Relaxed structures: P-3m1 HfTe2(0001) on Fm-3m BaTe(100)

9 cells of HfTe2(0001) on 5 of BaTe(100), with [1-100] along [001]; the film is strained by +2.2% and −1.6% in the plane and −0.2% along its normal. The learned potential PET-MAD placed the film on the substrate, for up to three pairs of terminations. DFT then relaxed up to 6 Å on each side of the interface, with the rest of the substrate held and the rest of the film rigid, and the same atoms of each slab alone.

The interface (30 Ba, 18 Hf and 66 Te atoms), relaxed in r2SCAN+rVV10:
114
Lattice="4.9642 4.9642 0 -14.8927 9.9285 0 0 0 44.8" pbc="T T F"
Te 0.005 0.005 6.808
Te -4.959 4.969 6.808
Te 0.005 4.969 6.808
Te -9.924 9.933 6.808
Te -4.959 9.933 6.808
Ba -2.476 2.485 6.887
Ba -7.44 7.449 6.887
Ba -2.476 7.449 6.887
Ba -12.404 12.414 6.887
Ba -7.44 12.414 6.887
Ba 0.006 0.006 10.288
Te -2.478 2.489 10.309
Te 2.486 2.489 10.309
Ba -4.958 4.97 10.288
Ba 0.007 4.97 10.288
Te -7.442 7.453 10.309
Te -2.478 7.453 10.309
Ba -9.922 9.934 10.288
Ba -4.958 9.934 10.288
Te -7.443 12.417 10.309
Te 0 0 13.81
Ba -2.482 2.482 13.81
Ba 2.482 2.482 13.81
Te -4.964 4.964 13.81
Te 0 4.964 13.81
Ba -7.446 7.446 13.81
Ba -2.482 7.446 13.81
Te -9.928 9.928 13.81
Te -4.964 9.928 13.81
Ba -7.446 12.411 13.81
Ba 0 0 17.321
Te -2.482 2.482 17.321
Te 2.482 2.482 17.321
Ba -4.964 4.964 17.321
Ba 0 4.964 17.321
Te -7.446 7.446 17.321
Te -2.482 7.446 17.321
Ba -9.928 9.928 17.321
Ba -4.964 9.928 17.321
Te -7.446 12.411 17.321
Ba -2.482 2.482 20.823
Ba 2.483 2.481 20.824
Te -4.965 4.963 20.843
Te 0.001 4.963 20.847
Te 4.963 4.964 20.846
Ba -7.445 7.447 20.822
Ba -2.483 7.444 20.826
Te -9.929 9.926 20.843
Te -4.964 9.928 20.849
Ba -7.448 12.409 20.826
Te -2.489 2.484 24.281
Ba -4.977 4.95 24.33
Ba -0.002 4.964 24.338
Te -7.448 7.441 24.278
Te -2.477 7.444 24.287
Ba -9.94 9.917 24.332
Ba -4.959 9.932 24.339
Te -12.406 12.402 24.282
Te -7.449 12.415 24.287
Ba -9.931 14.886 24.336
Te -0.804 3.188 27.72
Te 3.04 4.31 27.714
Te -3.558 5.965 27.718
Te 0.299 7.059 27.702
Te -10.176 7.602 27.702
Te -6.331 8.711 27.729
Te -2.472 9.827 27.699
Te -12.941 10.375 27.705
Te -9.076 11.482 27.716
Hf -5.214 4.315 29.446
Hf -10.723 9.827 29.447
Hf 1.42 2.67 29.473
Hf -1.338 5.419 29.456
Hf 2.521 6.531 29.476
Hf -7.959 7.081 29.481
Hf -4.099 8.189 29.463
Hf -6.852 10.943 29.466
Hf -9.623 13.702 29.453
Te -0.213 1.033 31.202
Te -2.984 3.794 31.193
Te 0.885 4.9 31.204
Te -5.729 6.542 31.195
Te -1.874 7.648 31.195
Te -8.497 9.313 31.197
Te -4.627 10.414 31.206
Te -11.248 12.058 31.192
Te -7.394 13.168 31.194
Te -0.755 3.254 34.49
Te 3.106 4.357 34.49
Te -3.513 6.012 34.49
Te 0.348 7.115 34.49
Te -10.132 7.667 34.49
Te -6.271 8.77 34.49
Te -2.41 9.873 34.49
Te -12.89 10.425 34.49
Te -9.029 11.528 34.49
Hf -2.395 1.608 36.233
Hf 1.466 2.711 36.233
Hf -5.153 4.366 36.233
Hf -1.292 5.469 36.233
Hf -7.91 7.124 36.233
Hf -4.049 8.227 36.233
Hf -10.668 9.882 36.233
Hf -6.807 10.985 36.233
Hf -9.565 13.743 36.233
Te -0.173 1.08 37.98
Te -2.931 3.838 37.98
Te 0.93 4.941 37.98
Te -5.689 6.596 37.98
Te -1.828 7.699 37.98
Te -12.308 8.25 37.98
Te -8.447 9.354 37.98
Te -4.586 10.457 37.98
Te -11.205 12.111 37.98

The strained slab of P-3m1 HfTe2(0001) alone (18 Hf and 36 Te atoms), relaxed in r2SCAN+rVV10:
54
Lattice="4.9642 4.9642 0 -14.8927 9.9285 0 0 0 24" pbc="T T F"
Te -0.797 3.216 6.854
Te 3.062 4.317 6.857
Te -3.554 5.973 6.856
Te 0.304 7.076 6.857
Te -10.175 7.628 6.858
Te -6.314 8.731 6.857
Te -2.453 9.835 6.857
Te -12.932 10.386 6.855
Te -9.071 11.49 6.856
Hf 1.427 2.672 8.605
Hf -5.191 4.33 8.605
Hf -1.329 5.431 8.605
Hf 2.531 6.535 8.605
Hf -7.948 7.088 8.606
Hf -4.087 8.188 8.604
Hf -10.707 9.844 8.605
Hf -6.844 10.948 8.605
Hf -9.603 13.705 8.603
Te -0.216 1.041 10.349
Te -2.973 3.799 10.347
Te 0.887 4.902 10.347
Te -5.729 6.558 10.347
Te -1.869 7.66 10.346
Te -8.488 9.315 10.348
Te -4.626 10.418 10.345
Te -11.246 12.073 10.345
Te -7.387 13.177 10.347
Te -0.739 3.27 13.657
Te 3.122 4.373 13.657
Te -7.358 4.925 13.657
Te -3.497 6.028 13.657
Te 0.364 7.131 13.657
Te -10.116 7.683 13.657
Te -6.255 8.786 13.657
Te -12.874 10.441 13.657
Te -9.013 11.544 13.657
Hf -2.379 1.624 15.399
Hf 1.482 2.727 15.399
Hf -5.137 4.382 15.399
Hf -1.276 5.485 15.399
Hf -7.895 7.14 15.399
Hf -4.033 8.243 15.399
Hf -10.652 9.898 15.399
Hf -6.791 11.001 15.399
Hf -9.549 13.759 15.399
Te -0.158 1.096 17.146
Te -2.916 3.854 17.146
Te 0.946 4.957 17.146
Te -5.673 6.612 17.146
Te -1.812 7.715 17.146
Te -12.292 8.267 17.146
Te -8.431 9.37 17.146
Te -4.57 10.473 17.146
Te -11.189 12.128 17.146
